Relaxed structures from a DFT study of Sn on Al's site at the antiphase boundary on (110) in AlAs (F-43m)

They can include metastable forms and reference structures, such as a clean host or a free molecule. Learned potentials proposed many of the starting structures, and made any amorphous part.

A guest at one site (Al107As108Sn, charge +1), relaxed in r2SCAN:
216
Lattice="0 11.3577 0 -12.0466 0 0 0 0 36.3408" pbc="T T T"
Al -10.039 3.058 0.9
Al -6.023 3.058 0.9
Al -2.008 3.058 0.9
As -8.031 4.474 0.887
As -4.016 4.474 0.887
As 0 4.474 0.887
Al -10.039 8.737 0.9
Al -6.023 8.737 0.9
Al -2.008 8.737 0.9
As -8.031 10.153 0.887
As -4.016 10.153 0.887
As 0 10.153 0.887
Al -8.031 0.22 2.88
Al -4.016 0.22 2.88
Al 0 0.22 2.88
As -10.039 1.635 2.919
As -6.023 1.635 2.919
As -2.008 1.635 2.919
Al -8.031 5.899 2.88
Al -4.016 5.899 2.88
Al 0 5.9 2.879
As -10.039 7.314 2.919
As -6.023 7.314 2.919
As -2.008 7.314 2.919
Al -10.039 3.079 4.916
Al -6.023 3.079 4.916
Al -2.008 3.079 4.916
As -8.031 4.482 4.873
As -4.016 4.482 4.873
As 0 4.481 4.871
Al -10.039 8.758 4.916
Al -6.023 8.758 4.916
Al -2.008 8.758 4.916
As -8.031 10.161 4.872
As -4.016 10.161 4.872
As 0 10.161 4.872
As -10.039 1.541 6.88
As -6.023 1.543 6.88
As -2.008 1.541 6.879
As -10.039 7.222 6.88
As -6.023 7.221 6.881
As -2.008 7.222 6.88
Al -8.03 0.084 6.968
Al -4.017 0.084 6.968
Al 0 0.084 6.968
Al -8.031 5.764 6.968
Al -4.016 5.764 6.968
Al 0 5.765 6.964
Al -8.031 4.173 8.946
Al -4.016 4.173 8.946
Al 0 4.17 8.937
Al -8.029 9.851 8.946
Al -4.018 9.851 8.946
Al 0 9.851 8.947
As -10.039 2.714 9.041
As -6.023 2.716 9.042
As -2.008 2.714 9.041
As -10.038 8.394 9.042
As -6.023 8.391 9.044
As -2.009 8.394 9.042
Al -10.037 1.176 10.99
Al -6.023 1.184 10.995
Al -2.01 1.176 10.99
As 0 5.462 11.04
Al -10.033 6.86 10.994
Al -6.024 6.857 10.997
Al -2.014 6.86 10.994
As -8.031 5.453 11.055
As -4.016 5.453 11.055
As -8.028 11.135 11.052
As -4.019 11.135 11.052
As 0 11.134 11.054
As -10.032 2.619 13.008
As -6.023 2.621 13.013
As -2.015 2.619 13.008
Al -8.026 4.041 13.039
Al -4.021 4.041 13.039
Al 0 4.012 12.992
As -10.034 8.31 13.002
As -6.023 8.295 13.01
As -2.012 8.31 13.002
Al -8.022 9.721 13.035
Al -4.025 9.721 13.035
Al 0 9.72 13.039
As 0 5.542 14.933
Al -10.031 1.169 14.991
Al -6.024 1.206 15.026
Al -2.016 1.169 14.991
As -8.026 5.462 15.048
As -4.021 5.462 15.048
Al -9.995 6.921 15.026
Al -6.023 6.893 15.033
Al -2.052 6.921 15.026
As -8.02 11.13 15.05
As -4.027 11.129 15.05
As 0 11.133 15.053
As -9.927 2.537 17.06
As -2.12 2.537 17.06
As -6.023 2.608 17.06
Sn 0 4.049 17.059
Al -7.99 4.074 17.06
Al -4.057 4.074 17.06
As -10.038 8.305 17.06
As -6.024 8.297 17.06
As -2.009 8.305 17.06
Al -8.024 9.724 17.06
Al -4.023 9.724 17.06
Al 0 9.724 17.06
Al -10.031 1.169 19.129
Al -6.023 1.207 19.093
Al -2.016 1.169 19.129
As -8.026 5.462 19.072
As -4.021 5.462 19.072
Al -9.995 6.921 19.093
Al -6.024 6.893 19.086
Al -2.052 6.921 19.093
As -8.02 11.13 19.07
As -4.027 11.13 19.07
As 0 11.133 19.066
As 0 5.542 19.186
As -10.032 2.619 21.112
As -6.023 2.621 21.107
As -2.015 2.619 21.112
Al -8.026 4.041 21.08
Al -4.021 4.041 21.08
Al 0 4.012 21.128
As -10.034 8.31 21.117
As -6.023 8.295 21.109
As -2.012 8.31 21.117
Al -8.022 9.721 21.084
Al -4.025 9.721 21.084
Al 0 9.72 21.081
Al -10.037 1.176 23.129
Al -6.023 1.184 23.124
Al -2.01 1.176 23.129
As -8.031 5.453 23.065
As -4.016 5.453 23.065
As 0 5.462 23.079
Al -10.033 6.86 23.125
Al -6.023 6.857 23.122
Al -2.014 6.86 23.125
As -8.028 11.135 23.067
As -4.019 11.135 23.067
As 0 11.134 23.065
As -10.039 2.714 25.078
As -6.023 2.716 25.078
As -2.008 2.714 25.078
As -10.038 8.394 25.077
As -6.023 8.392 25.076
As -2.009 8.394 25.077
Al -8.031 4.173 25.174
Al -4.016 4.173 25.174
Al 0 4.17 25.182
Al -8.029 9.851 25.173
Al -4.018 9.851 25.173
Al 0 9.851 25.173
Al -8.03 0.084 27.151
Al -4.017 0.084 27.151
Al 0 0.084 27.151
As -10.039 1.541 27.24
As -6.023 1.543 27.239
As -2.008 1.541 27.24
Al -8.031 5.764 27.151
Al -4.016 5.764 27.151
Al 0 5.765 27.155
As -10.039 7.222 27.239
As -6.023 7.221 27.239
As -2.008 7.222 27.239
Al -10.039 3.079 29.204
Al -6.023 3.079 29.203
Al -2.008 3.079 29.204
As -8.031 4.482 29.247
As -4.016 4.482 29.247
As 0 4.481 29.249
Al -10.039 8.758 29.204
Al -6.023 8.758 29.203
Al -2.008 8.758 29.204
As -8.031 10.161 29.247
As -4.016 10.161 29.247
As 0 10.161 29.247
Al -8.031 0.22 31.24
Al -4.016 0.22 31.24
Al 0 0.22 31.24
As -10.039 1.635 31.201
As -6.023 1.635 31.201
As -2.008 1.635 31.201
Al -8.031 5.899 31.239
Al -4.016 5.899 31.239
Al 0 5.899 31.24
As -10.039 7.314 31.201
As -6.023 7.314 31.201
As -2.008 7.314 31.201
Al -10.039 3.058 33.219
Al -6.023 3.058 33.219
Al -2.008 3.058 33.219
As -8.031 4.474 33.232
As -4.016 4.474 33.232
As 0 4.474 33.233
Al -10.039 8.737 33.219
Al -6.023 8.737 33.219
Al -2.008 8.737 33.219
As -8.031 10.153 33.232
As -4.016 10.153 33.233
As 0 10.153 33.232
Al -8.031 0.218 35.23
Al -4.016 0.218 35.23
Al 0 0.218 35.23
As -10.039 1.636 35.23
As -6.023 1.637 35.23
As -2.008 1.636 35.23
Al -8.031 5.897 35.23
Al -4.016 5.897 35.23
Al 0 5.897 35.23
As -10.039 7.315 35.23
As -6.023 7.315 35.23
As -2.008 7.315 35.23
